Relaxed point defects in Ge3MgTiO9 (P-1)

Each is one defect in a periodic cell, named by the atoms that it adds and removes. Nearby atoms may have rearranged, and its site needn't be the most stable one. Unless it was free, the lattice is the bulk crystal's, which may come from another functional.

One O vacancy (Ge24Mg8O71Ti8), relaxed in r2SCAN:
111
Lattice="-5.5071 4.3674 7.7485 -8.6653 -6.5403 0.2203 16.257 4.3827 7.3379" pbc="T T T"
Ge -2.717 -1.53 1.625
O -1.099 -0.535 1.561
O -4.237 -2.573 1.75
Ge -7.056 -4.742 1.804
O -1.739 -3.006 2.424
O -7.173 -2.985 2.528
O -5.567 -4.956 2.908
Ti 4.425 0.321 3.136
O 0.557 1.16 3.071
Mg -5.253 -2.95 3.348
Mg 0.163 -2.964 3.263
Ti -0.992 0.315 3.256
O -2.822 -0.948 3.442
O 2.561 -0.948 3.371
O -0.436 -1.207 4.342
O -5.857 -1.218 4.399
Mg 1.974 0.792 4.409
Ti -2.285 -2.484 4.519
Mg -3.448 0.786 4.533
O 1.582 -3.319 4.604
Ti -7.705 -2.481 4.598
O -3.839 -3.32 4.699
O 7.708 2.799 4.749
O -9.265 -3.305 4.844
O 2.287 2.79 4.846
O -3.174 2.795 4.962
O 3.877 0.819 5.243
O -1.547 0.839 5.353
O 6.39 0.386 5.907
Ge 3.768 2.578 5.948
Ge 9.194 2.603 5.859
Ge 4.882 -0.668 6.034
O 0.941 0.472 6.032
O 3.246 -1.636 6.119
Ge -0.574 -0.629 6.144
O -4.473 0.373 6.113
Ge -1.706 2.667 6.099
O -2.189 -1.625 6.212
Ge -5.982 -0.678 6.224
O -7.595 -1.64 6.256
O 5.959 -2.137 6.589
O 0.55 -2.1 6.693
O -4.899 -2.146 6.788
O -10.486 -2.065 6.883
O 10.792 2.585 6.87
O 5.357 2.598 6.979
O -5.529 2.593 7.174
O 8.102 2.146 7.328
O 2.664 2.106 7.431
Ge 10.84 4.315 7.451
Ge 5.38 4.375 7.546
Ge 7.579 -2.153 7.553
Ge 6.481 1.109 7.558
O -8.203 2.089 7.633
O -2.785 2.125 7.567
Ge -0.099 4.23 7.595
O 10.269 0.119 7.676
Ge 1.181 0.928 7.73
O 4.855 0.078 7.784
Ge -4.414 1.097 7.764
O -0.568 0.128 7.888
Ge -9.816 1.031 7.867
O -6.029 0.069 7.968
O 7.597 -0.377 8.132
O -3.268 -0.391 8.336
O 2.209 -0.45 8.263
O -8.723 -0.474 8.405
O 12.453 4.324 8.426
O 7.003 4.358 8.512
O 1.582 4.327 8.618
O -3.916 4.341 8.729
O 9.728 3.845 8.999
Ge 8.086 2.886 9.069
O 4.286 3.836 9.098
O 6.566 1.842 9.208
O 1.072 1.851 9.244
Ge 2.638 2.89 9.163
O -1.215 3.794 9.246
Ge 3.818 -0.397 9.278
Ge -2.844 2.872 9.307
Ge -7.135 -0.415 9.431
Ge -1.682 -0.37 9.368
O -4.347 1.819 9.416
O 3.62 1.374 9.962
O -1.83 1.373 10.103
O -0.171 -0.565 10.443
O 5.282 -0.56 10.376
O 11.402 5.517 10.508
O -5.638 -0.593 10.555
O 5.938 5.512 10.61
Ti 9.824 4.712 10.696
O 0.485 5.509 10.704
Mg 5.559 1.45 10.82
Ti 4.364 4.701 10.78
Mg 0.096 1.445 10.894
O 7.989 3.452 10.872
O 2.51 3.416 10.973
O 4.887 3.164 11.844
O -0.534 3.143 11.973
Mg 7.348 5.145 11.957
Mg 1.892 5.151 12.049
Ti 3.075 1.887 12.059
O 1.51 1.056 12.229
Ti -2.36 1.871 12.17
O 7.638 7.154 12.399
O 9.271 5.197 12.76
O 3.792 5.208 12.877
O 6.309 4.769 13.536
Ge 9.132 6.951 13.494
O 3.115 2.763 13.731
Ge 4.763 3.75 13.67
